Relaxed structures from a DFT study of Cr on Si's site in SiC (P63mc)

They can include metastable forms and reference structures, such as a clean host or a free molecule. Learned potentials proposed many of the starting structures, and made any amorphous part.

A periodic cell (C200CrSi199, charge +1, net moment 1 μB), relaxed in r2SCAN:
400
Lattice="15.3894 0 0 -7.6947 13.3276 0 0 0 20.1543" pbc="T T T"
Si 3.077 5.332 -0.001
Si 6.155 5.332 -0.001
Si -4.617 7.999 -0.002
Si -1.54 7.999 -0.002
Si 4.616 7.996 -0.001
Si -6.154 10.662 -0.002
Si -3.078 10.663 -0.002
Si -0.003 10.662 -0.002
Si 3.074 10.66 -0.002
Si 6.159 10.66 -0.002
C 0.004 -0.001 1.888
C 3.078 0.001 1.888
C 6.154 0.001 1.888
C 9.229 -0.001 1.888
C -1.534 2.686 1.875
C 1.534 2.667 1.887
C 4.616 2.667 1.887
C 7.699 2.667 1.887
C 10.766 2.686 1.875
C -3.078 5.339 1.89
C 0 5.334 1.889
C 3.077 5.331 1.889
C 6.156 5.331 1.889
C 9.232 5.334 1.889
C -4.618 7.999 1.889
C -1.539 7.999 1.889
C 1.539 7.996 1.888
C 4.616 7.996 1.889
C 7.693 7.996 1.888
C -6.156 10.662 1.889
C -3.078 10.663 1.889
C -0.001 10.662 1.889
C 3.076 10.658 1.889
C 6.157 10.658 1.889
C 4.616 13.299 1.902
Si 0.013 1.763 2.529
Si 3.08 1.775 2.521
Si 6.153 1.775 2.521
Si 9.22 1.763 2.529
Cr 12.311 1.775 2.515
Si 1.539 4.446 2.522
Si 4.616 4.444 2.52
Si 7.693 4.446 2.522
Si -1.542 4.47 2.535
Si 10.775 4.47 2.534
Si -3.078 7.12 2.522
Si -0.001 7.114 2.522
Si 3.078 7.108 2.521
Si 6.155 7.108 2.521
Si 9.234 7.114 2.522
Si -4.616 9.776 2.521
Si -1.541 9.776 2.521
Si 1.533 9.771 2.522
Si 4.616 9.77 2.522
Si 7.7 9.771 2.522
Si -6.148 12.436 2.521
Si -3.078 12.439 2.52
Si -0.009 12.436 2.521
Si 3.052 12.427 2.53
Si 6.18 12.427 2.53
C 0.006 1.775 4.415
C 3.079 1.777 4.415
C 6.154 1.777 4.415
C 9.226 1.775 4.415
C 12.311 1.775 4.417
C -1.538 4.446 4.421
C 1.538 4.443 4.416
C 4.616 4.443 4.415
C 7.694 4.443 4.416
C 10.771 4.446 4.421
C -3.078 7.109 4.416
C -0.001 7.109 4.416
C 3.077 7.108 4.416
C 6.155 7.108 4.416
C 9.234 7.109 4.416
C -4.617 9.774 4.416
C -1.54 9.774 4.416
C 1.536 9.772 4.416
C 4.616 9.773 4.416
C 7.696 9.772 4.416
C -6.155 12.439 4.415
C -3.078 12.439 4.415
C -0.002 12.439 4.415
C 3.072 12.434 4.418
C 6.161 12.434 4.418
Si 3.079 0 5.041
Si 6.153 0 5.041
Si -1.514 2.673 5.039
Si 1.547 2.669 5.042
Si 4.616 2.667 5.04
Si 7.685 2.669 5.042
Si 10.747 2.673 5.039
Si -3.078 5.337 5.048
Si 0.005 5.336 5.045
Si 3.079 5.332 5.041
Si 6.154 5.332 5.041
Si 9.228 5.336 5.045
Si -4.617 7.999 5.042
Si -1.539 7.999 5.042
Si 1.539 7.995 5.041
Si 4.616 7.994 5.041
Si 7.694 7.995 5.041
Si -6.154 10.661 5.042
Si -3.078 10.663 5.041
Si -0.003 10.661 5.042
Si 3.075 10.652 5.043
Si 6.158 10.652 5.043
Si -7.688 13.324 5.046
Si 1.531 13.324 5.046
Si 4.616 13.295 5.04
C 0.001 0 6.929
C 3.078 0 6.928
C 6.155 0 6.928
C 9.232 0 6.929
C 12.311 0.002 6.922
C -1.54 2.665 6.923
C 1.539 2.666 6.928
C 4.616 2.666 6.928
C 7.693 2.666 6.928
C 10.772 2.665 6.923
C -3.078 5.332 6.93
C 0 5.332 6.93
C 3.077 5.331 6.928
C 6.155 5.331 6.928
C 9.232 5.332 6.93
C -4.617 7.997 6.929
C -1.54 7.997 6.929
C 1.538 7.997 6.929
C 4.616 7.997 6.928
C 7.694 7.997 6.929
C -6.156 10.662 6.928
C -3.078 10.663 6.928
C -0.001 10.662 6.928
C 3.077 10.661 6.928
C 6.156 10.661 6.928
Si 1.541 0.889 7.561
Si 4.616 0.889 7.56
Si 7.692 0.889 7.561
Si 10.769 0.888 7.559
Si 13.853 0.888 7.559
Si 0.003 3.557 7.56
Si 3.079 3.555 7.561
Si 6.154 3.555 7.561
Si 9.229 3.557 7.56
Si 12.311 3.556 7.558
Si -1.538 6.222 7.562
Si 1.54 6.221 7.562
Si 4.616 6.22 7.561
Si 7.693 6.221 7.562
Si 10.771 6.222 7.562
Si -3.078 8.886 7.561
Si -0.001 8.885 7.561
Si 3.077 8.883 7.561
Si 6.155 8.883 7.561
Si 9.233 8.885 7.561
Si 1.537 11.549 7.561
Si 4.616 11.545 7.559
Si 7.696 11.549 7.561
Si -4.617 11.551 7.561
Si -1.54 11.551 7.561
C 1.539 0.889 9.454
C 4.616 0.889 9.454
C 7.694 0.889 9.454
C 10.772 0.889 9.451
C 13.85 0.889 9.451
C -0.001 3.554 9.453
C 3.077 3.554 9.454
C 6.155 3.554 9.454
C 9.234 3.554 9.453
C 12.311 3.554 9.451
C -1.539 6.22 9.455
C 1.539 6.22 9.455
C 4.616 6.22 9.455
C 7.694 6.22 9.455
C 10.772 6.22 9.455
C -3.078 8.886 9.455
C 0 8.885 9.455
C 3.077 8.885 9.455
C 6.155 8.885 9.455
C 9.233 8.885 9.455
C -4.617 11.551 9.454
C -1.54 11.551 9.454
C 1.538 11.551 9.454
C 4.616 11.552 9.452
C 7.694 11.551 9.454
Si 0 0 10.077
Si 3.078 0 10.078
Si 6.155 0 10.078
Si 9.232 0 10.077
Si 12.311 0.001 10.077
Si -1.54 2.666 10.076
Si 1.539 2.666 10.078
Si 4.616 2.666 10.078
Si 7.694 2.666 10.078
Si 10.772 2.666 10.076
Si -3.078 5.332 10.077
Si 0 5.332 10.078
Si 3.078 5.331 10.078
Si 6.155 5.331 10.078
Si 9.233 5.332 10.078
Si -4.617 7.998 10.078
Si -1.54 7.998 10.078
Si 1.538 7.997 10.079
Si 4.616 7.997 10.079
Si 7.694 7.997 10.079
Si -6.156 10.662 10.078
Si -3.078 10.662 10.078
Si -0.001 10.662 10.078
Si 3.077 10.662 10.077
Si 6.156 10.662 10.077
C -0.001 0 11.965
C 3.077 0 11.966
C 6.155 0 11.966
C 9.233 0 11.965
C 12.311 0 11.965
C -1.54 2.666 11.965
C 1.538 2.666 11.966
C 4.616 2.666 11.966
C 7.694 2.666 11.966
C 10.772 2.666 11.965
C -3.078 5.331 11.965
C 0 5.331 11.966
C 3.077 5.331 11.967
C 6.155 5.331 11.967
C 9.233 5.331 11.966
C -4.617 7.997 11.967
C -1.539 7.997 11.967
C 1.539 7.997 11.967
C 4.616 7.997 11.967
C 7.694 7.997 11.967
C -6.156 10.662 11.967
C -3.078 10.663 11.967
C 0 10.662 11.967
C 3.078 10.663 11.966
C 6.155 10.663 11.966
Si 0 1.777 12.595
Si 3.078 1.777 12.596
Si 6.155 1.777 12.596
Si 9.233 1.777 12.595
Si 12.311 1.777 12.594
Si -1.539 4.443 12.595
Si 1.539 4.443 12.596
Si 4.616 4.443 12.597
Si 7.694 4.443 12.596
Si 10.772 4.443 12.595
Si -3.078 7.109 12.596
Si -0.001 7.109 12.596
Si 3.077 7.108 12.597
Si 6.155 7.108 12.597
Si 9.233 7.109 12.596
Si -4.617 9.774 12.597
Si -1.54 9.774 12.597
Si 1.538 9.774 12.596
Si 4.616 9.774 12.596
Si 7.694 9.774 12.596
Si -6.156 12.439 12.596
Si -3.078 12.439 12.596
Si -0.001 12.439 12.596
Si 3.077 12.439 12.595
Si 6.155 12.439 12.595
C 0 1.777 14.491
C 3.077 1.777 14.492
C 6.155 1.777 14.492
C 9.233 1.777 14.491
C 12.311 1.777 14.49
C -1.539 4.443 14.491
C 1.538 4.443 14.492
C 4.616 4.443 14.492
C 7.694 4.443 14.492
C 10.772 4.443 14.491
C -3.078 7.109 14.492
C 0 7.109 14.492
C 3.077 7.109 14.493
C 6.155 7.109 14.493
C 9.233 7.109 14.492
C -4.617 9.774 14.492
C -1.539 9.774 14.492
C 1.539 9.774 14.493
C 4.616 9.774 14.493
C 7.694 9.774 14.493
C -6.156 12.439 14.492
C -3.078 12.44 14.492
C -0.001 12.439 14.492
C 3.077 12.439 14.491
C 6.155 12.439 14.491
Si 0 0 15.111
Si 3.078 0 15.113
Si 6.155 0 15.113
Si 9.232 0 15.111
Si 12.311 0 15.11
Si -1.539 2.666 15.109
Si 1.539 2.666 15.112
Si 4.616 2.666 15.114
Si 7.694 2.666 15.112
Si 10.772 2.666 15.109
Si -3.078 5.333 15.111
Si 0 5.332 15.112
Si 3.078 5.332 15.114
Si 6.155 5.332 15.114
Si 9.233 5.332 15.112
Si -4.617 7.997 15.114
Si -1.539 7.997 15.114
Si 1.539 7.997 15.114
Si 4.616 7.997 15.114
Si 7.694 7.997 15.114
Si -6.156 10.662 15.114
Si -3.078 10.663 15.114
Si -0.001 10.662 15.114
Si 3.078 10.662 15.114
Si 6.155 10.662 15.114
C 0.001 0 17.003
C 3.077 0 17.004
C 6.155 0 17.004
C 9.232 0 17.003
C 12.311 0 17.003
C -1.539 2.666 17.002
C 1.539 2.666 17.004
C 4.616 2.666 17.005
C 7.694 2.666 17.004
C 10.772 2.666 17.002
C -3.078 5.333 17.002
C -0.001 5.332 17.004
C 3.077 5.332 17.005
C 6.155 5.332 17.005
C 9.233 5.332 17.004
C -4.617 7.997 17.005
C -1.54 7.997 17.005
C 1.538 7.997 17.005
C 4.616 7.997 17.005
C 7.694 7.997 17.005
C -6.156 10.663 17.005
C -3.078 10.663 17.005
C -0.001 10.663 17.005
C 3.078 10.663 17.006
C 6.155 10.663 17.006
Si 1.54 0.889 17.631
Si 4.616 0.889 17.633
Si 7.693 0.889 17.631
Si 10.77 0.887 17.624
Si 13.852 0.887 17.624
Si 0.001 3.556 17.626
Si 3.078 3.555 17.633
Si 6.155 3.555 17.633
Si 9.232 3.556 17.626
Si 12.311 3.557 17.622
Si -1.539 6.221 17.632
Si 1.539 6.22 17.633
Si 4.616 6.22 17.634
Si 7.693 6.22 17.633
Si 10.772 6.221 17.632
Si -3.078 8.886 17.633
Si -0.001 8.886 17.633
Si 3.078 8.885 17.634
Si 6.155 8.885 17.634
Si 9.233 8.886 17.633
Si -4.617 11.551 17.633
Si -1.54 11.551 17.633
Si 1.537 11.55 17.632
Si 4.616 11.551 17.63
Si 7.695 11.55 17.632
C 1.538 0.889 19.53
C 4.616 0.889 19.53
C 7.695 0.889 19.53
C 10.771 0.886 19.526
C 13.851 0.886 19.526
C 0 3.556 19.528
C 3.077 3.554 19.531
C 6.156 3.554 19.531
C 9.233 3.556 19.528
C 12.311 3.557 19.523
C -1.54 6.22 19.531
C 1.538 6.219 19.531
C 4.616 6.22 19.531
C 7.694 6.219 19.531
C 10.772 6.22 19.531
C -3.078 8.886 19.531
C 0 8.886 19.531
C 3.078 8.886 19.531
C 6.155 8.886 19.531
C 9.233 8.886 19.531
C -4.617 11.551 19.531
C -1.54 11.551 19.531
C 1.538 11.551 19.531
C 4.616 11.552 19.536
C 7.695 11.551 19.531
Si 12.311 0.006 20.13
Si 1.54 2.665 20.149
Si 7.693 2.665 20.149
Si 10.774 2.664 20.121
Si 13.848 2.664 20.121
Si -3.078 5.337 20.15
Si -7.69 13.325 20.149
Si 1.533 13.325 20.149
Si 3.079 0 20.152
Si 6.154 0 20.152
Si 4.616 2.666 20.151
Si -0.001 5.335 20.151
Si 9.234 5.335 20.151
Si 1.538 7.997 20.152
Si 7.695 7.997 20.152

A periodic cell (C200CrSi199, net moment 2 μB), relaxed in r2SCAN:
400
Lattice="15.3894 0 0 -7.6947 13.3276 0 0 0 20.1543" pbc="T T T"
Si 0 0 -0.001
Si 3.077 0 -0.001
Si 6.155 0 -0.001
Si 9.233 0.001 -0.001
Si 12.311 0.001 -0.001
Si -1.54 2.666 0
Si 1.538 2.666 -0.001
Si 4.616 2.666 -0.001
Si 7.694 2.666 0
Si 10.772 2.666 0
Si -3.079 5.331 0
Si -0.001 5.331 -0.001
Si 3.077 5.332 -0.001
Si 6.155 5.331 -0.001
Si 9.233 5.331 0
Si -4.617 7.997 0
Si -1.54 7.997 -0.001
Si 1.538 7.997 -0.001
Si 4.616 7.997 -0.001
Si 7.694 7.997 -0.001
Si -6.156 10.663 -0.001
Si -3.078 10.663 -0.001
Si 0 10.662 -0.001
Si 3.077 10.663 -0.001
Si 6.155 10.662 -0.001
C -0.001 0 1.889
C 3.077 0 1.889
C 6.155 0 1.889
C 9.233 0.001 1.888
C 12.311 0.001 1.888
C -1.54 2.666 1.889
C 1.538 2.666 1.889
C 4.616 2.666 1.889
C 7.694 2.666 1.889
C 10.772 2.666 1.889
C -3.079 5.331 1.889
C -0.001 5.332 1.888
C 3.077 5.332 1.888
C 6.155 5.332 1.888
C 9.233 5.331 1.889
C -4.617 7.997 1.889
C -1.54 7.997 1.888
C 1.538 7.997 1.889
C 4.616 7.997 1.889
C 7.694 7.997 1.888
C -6.156 10.662 1.889
C -3.078 10.662 1.889
C 0 10.662 1.888
C 3.077 10.662 1.889
C 6.155 10.662 1.888
Si -0.001 1.778 2.518
Si 3.077 1.777 2.519
Si 6.156 1.778 2.519
Si 9.233 1.777 2.519
Si 12.311 1.777 2.519
Si -1.54 4.443 2.519
Si 1.538 4.444 2.518
Si 4.616 4.444 2.518
Si 7.694 4.443 2.519
Si 10.772 4.443 2.52
Si -3.078 7.108 2.519
Si 0 7.109 2.519
Si 3.077 7.109 2.519
Si 6.155 7.109 2.519
Si 9.233 7.108 2.519
Si -4.617 9.774 2.519
Si -1.539 9.774 2.518
Si 1.539 9.774 2.519
Si 4.616 9.774 2.519
Si 7.694 9.774 2.518
Si -6.156 12.44 2.519
Si -3.079 12.44 2.519
Si 0 12.439 2.518
Si 3.077 12.439 2.519
Si 6.155 12.439 2.518
C -0.001 1.778 4.414
C 3.077 1.777 4.415
C 6.156 1.778 4.414
C 9.233 1.777 4.415
C 12.311 1.777 4.415
C -1.539 4.443 4.415
C 1.538 4.444 4.413
C 4.616 4.444 4.413
C 7.694 4.443 4.415
C 10.772 4.443 4.415
C -3.078 7.108 4.415
C 0 7.109 4.414
C 3.077 7.109 4.414
C 6.155 7.109 4.414
C 9.233 7.108 4.415
C -4.617 9.774 4.414
C -1.538 9.773 4.413
C 1.539 9.774 4.414
C 4.616 9.774 4.414
C 7.693 9.773 4.413
C -6.156 12.44 4.415
C -3.078 12.44 4.415
C 0.001 12.439 4.413
C 3.077 12.439 4.414
C 6.154 12.439 4.413
Si 3.077 0 5.039
Si 6.157 0 5.035
Si 9.234 0 5.037
Si 12.311 0 5.037
Si 15.387 0 5.035
Si -1.54 2.666 5.038
Si 1.538 2.668 5.035
Si 4.617 2.668 5.035
Si 7.694 2.666 5.038
Si 10.772 2.666 5.038
Si -3.078 5.331 5.038
Si 0 5.332 5.037
Si 3.077 5.332 5.037
Si 6.155 5.332 5.037
Si 9.233 5.331 5.038
Si -4.617 7.997 5.038
Si -1.539 7.997 5.037
Si 1.539 7.997 5.037
Si 4.616 7.997 5.038
Si 7.694 7.997 5.037
Si -3.077 10.661 5.035
Si 0 10.662 5.037
Si 3.077 10.662 5.037
Si 6.155 10.662 5.037
Si 9.231 10.661 5.035
C 3.077 0 6.938
C 9.234 0 6.926
C 12.31 0 6.926
C -1.539 2.666 6.928
C 1.538 2.671 6.922
C 4.617 2.671 6.922
C 7.694 2.666 6.928
C 10.772 2.666 6.928
C -3.078 5.331 6.928
C 0 5.333 6.926
C 3.077 5.332 6.927
C 6.155 5.333 6.926
C 9.233 5.332 6.928
C -4.617 7.997 6.928
C -1.538 7.997 6.926
C 1.539 7.997 6.927
C 4.616 7.997 6.927
C 7.693 7.996 6.926
C -3.075 10.66 6.922
C 0 10.662 6.927
C 3.077 10.662 6.927
C 6.154 10.662 6.927
C 9.229 10.66 6.922
C -1.535 13.326 6.922
C 7.69 13.326 6.922
Si 1.527 0.896 7.549
Si 4.628 0.896 7.549
Si -4.617 11.538 7.549
Si 7.696 0.888 7.558
Si 10.772 0.889 7.557
Si 13.848 0.888 7.558
Si -0.001 3.557 7.558
Si 3.077 3.556 7.556
Si 6.156 3.557 7.558
Si 9.233 3.555 7.558
Si 12.311 3.555 7.558
Si -1.539 6.22 7.557
Si 1.538 6.221 7.558
Si 4.616 6.221 7.558
Si 7.694 6.22 7.557
Si 10.772 6.22 7.558
Si -3.077 8.884 7.558
Si 0 8.885 7.558
Si 3.077 8.886 7.558
Si 6.155 8.885 7.558
Si 9.231 8.884 7.558
Si -1.538 11.55 7.556
Si 1.539 11.551 7.558
Si 4.616 11.551 7.558
Si 7.693 11.55 7.556
C 1.475 0.926 9.43
C 4.68 0.926 9.43
C -4.617 11.478 9.43
C 7.705 0.889 9.454
C 10.772 0.89 9.453
C 13.839 0.889 9.454
C -0.006 3.564 9.454
C 3.077 3.559 9.453
C 6.161 3.564 9.454
C 9.234 3.555 9.454
C 12.31 3.555 9.454
C -1.54 6.22 9.453
C 1.538 6.222 9.454
C 4.616 6.222 9.454
C 7.695 6.22 9.453
C 10.772 6.219 9.454
C -3.073 8.876 9.454
C 0.001 8.885 9.454
C 3.077 8.885 9.454
C 6.154 8.885 9.454
C 9.227 8.876 9.454
C -1.536 11.549 9.453
C 7.69 11.549 9.453
C 1.54 11.55 9.454
C 4.615 11.55 9.454
Cr 3.077 0 10.04
Si 9.238 -0.001 10.078
Si 12.306 -0.001 10.078
Si -1.541 2.667 10.077
Si 1.535 2.679 10.082
Si 4.619 2.679 10.082
Si 7.696 2.667 10.077
Si 10.772 2.666 10.077
Si -3.079 5.331 10.077
Si -0.001 5.336 10.078
Si 3.077 5.335 10.077
Si 6.156 5.336 10.078
Si 9.233 5.331 10.077
Si -4.617 7.995 10.077
Si -1.536 7.994 10.078
Si 1.539 7.997 10.077
Si 4.615 7.997 10.077
Si 7.69 7.994 10.078
Si -3.068 10.653 10.082
Si 0.003 10.661 10.077
Si 3.077 10.662 10.077
Si 6.152 10.661 10.077
Si 9.223 10.653 10.082
Si -1.526 13.324 10.082
Si 7.681 13.324 10.082
C 3.077 0 12.008
C 6.16 -0.001 11.969
C 9.235 0 11.968
C 12.309 0 11.968
C 15.385 -0.001 11.969
C -1.54 2.666 11.966
C 1.537 2.67 11.969
C 4.618 2.67 11.969
C 7.694 2.666 11.966
C 10.772 2.666 11.966
C -3.078 5.331 11.966
C -0.001 5.333 11.968
C 3.077 5.333 11.967
C 6.155 5.333 11.968
C 9.233 5.331 11.966
C -4.617 7.997 11.966
C -1.538 7.996 11.968
C 1.539 7.997 11.967
C 4.616 7.997 11.967
C 7.693 7.996 11.968
C -3.075 10.659 11.969
C 0 10.662 11.967
C 3.077 10.662 11.967
C 6.154 10.662 11.967
C 9.23 10.659 11.969
Si -0.001 1.778 12.597
Si 3.077 1.783 12.597
Si 6.155 1.778 12.597
Si 9.233 1.777 12.597
Si 12.311 1.777 12.597
Si -1.539 4.443 12.597
Si 1.538 4.446 12.599
Si 4.617 4.446 12.599
Si 7.694 4.443 12.597
Si 10.772 4.443 12.597
Si -3.078 7.108 12.597
Si 0 7.109 12.598
Si 3.077 7.109 12.598
Si 6.155 7.109 12.598
Si 9.233 7.108 12.597
Si -4.617 9.774 12.597
Si -1.538 9.772 12.599
Si 1.539 9.774 12.598
Si 4.616 9.774 12.598
Si 7.692 9.772 12.599
Si -6.161 12.437 12.597
Si -3.074 12.437 12.597
Si 0.002 12.439 12.599
Si 3.077 12.439 12.598
Si 6.153 12.439 12.599
C 0 1.777 14.493
C 3.077 1.782 14.497
C 6.155 1.777 14.493
C 9.233 1.777 14.493
C 12.311 1.777 14.493
C -1.539 4.443 14.493
C 1.538 4.444 14.494
C 4.617 4.444 14.494
C 7.694 4.443 14.493
C 10.772 4.443 14.492
C -3.078 7.109 14.493
C 0 7.109 14.494
C 3.077 7.109 14.493
C 6.155 7.109 14.494
C 9.233 7.108 14.493
C -4.617 9.774 14.493
C -1.538 9.773 14.494
C 1.539 9.774 14.493
C 4.616 9.774 14.493
C 7.693 9.773 14.494
C -6.16 12.437 14.497
C -3.075 12.437 14.497
C 0.001 12.439 14.494
C 3.077 12.439 14.494
C 6.154 12.439 14.494
Si 3.077 0 15.112
Si 6.156 0 15.117
Si 9.234 0 15.116
Si 12.311 0 15.116
Si 15.388 0 15.117
Si -1.539 2.666 15.116
Si 1.538 2.667 15.117
Si 4.617 2.667 15.117
Si 7.694 2.666 15.116
Si 10.772 2.666 15.115
Si -3.078 5.331 15.115
Si -0.001 5.332 15.116
Si 3.077 5.332 15.117
Si 6.155 5.332 15.116
Si 9.233 5.331 15.115
Si -4.617 7.997 15.116
Si -1.539 7.997 15.116
Si 1.539 7.997 15.116
Si 4.616 7.997 15.116
Si 7.694 7.997 15.116
Si -3.077 10.662 15.117
Si 0 10.662 15.117
Si 3.077 10.662 15.116
Si 6.155 10.662 15.117
Si 9.232 10.662 15.117
C -0.001 0.001 17.006
C 3.077 0 17.004
C 6.156 0.001 17.006
C 9.233 0.001 17.006
C 12.311 0.001 17.006
C -1.54 2.666 17.005
C 1.538 2.666 17.006
C 4.617 2.666 17.006
C 7.694 2.666 17.005
C 10.772 2.666 17.005
C -3.079 5.331 17.005
C -0.001 5.332 17.006
C 3.077 5.332 17.006
C 6.155 5.332 17.006
C 9.233 5.331 17.005
C -4.617 7.997 17.005
C -1.54 7.997 17.006
C 1.538 7.997 17.005
C 4.616 7.997 17.005
C 7.694 7.997 17.006
C -6.156 10.662 17.006
C -3.078 10.662 17.006
C 0 10.662 17.006
C 3.077 10.662 17.005
C 6.155 10.662 17.006
Si 1.539 0.889 17.635
Si 4.616 0.889 17.635
Si 7.694 0.889 17.636
Si 10.772 0.889 17.636
Si 13.85 0.889 17.636
Si -0.001 3.554 17.636
Si 3.077 3.554 17.636
Si 6.156 3.554 17.636
Si 9.233 3.555 17.635
Si 12.311 3.554 17.635
Si -1.54 6.22 17.636
Si 1.538 6.22 17.636
Si 4.616 6.22 17.636
Si 7.694 6.22 17.636
Si 10.772 6.22 17.635
Si -3.079 8.885 17.636
Si -0.001 8.885 17.636
Si 3.077 8.886 17.636
Si 6.155 8.885 17.636
Si 9.233 8.885 17.636
Si -4.617 11.551 17.635
Si -1.54 11.551 17.636
Si 1.539 11.551 17.636
Si 4.616 11.551 17.636
Si 7.694 11.551 17.636
C 1.538 0.889 19.531
C 4.616 0.889 19.531
C 7.694 0.889 19.531
C 10.772 0.889 19.531
C 13.85 0.889 19.531
C -0.001 3.554 19.531
C 3.077 3.555 19.531
C 6.155 3.554 19.531
C 9.233 3.554 19.531
C 12.311 3.555 19.531
C -1.54 6.22 19.531
C 1.538 6.22 19.531
C 4.616 6.22 19.531
C 7.694 6.22 19.531
C 10.772 6.22 19.531
C -3.079 8.885 19.531
C -0.001 8.885 19.531
C 3.077 8.886 19.531
C 6.155 8.885 19.531
C 9.233 8.885 19.531
C -4.617 11.551 19.531
C -1.539 11.551 19.531
C 1.538 11.551 19.531
C 4.616 11.551 19.531
C 7.694 11.551 19.531
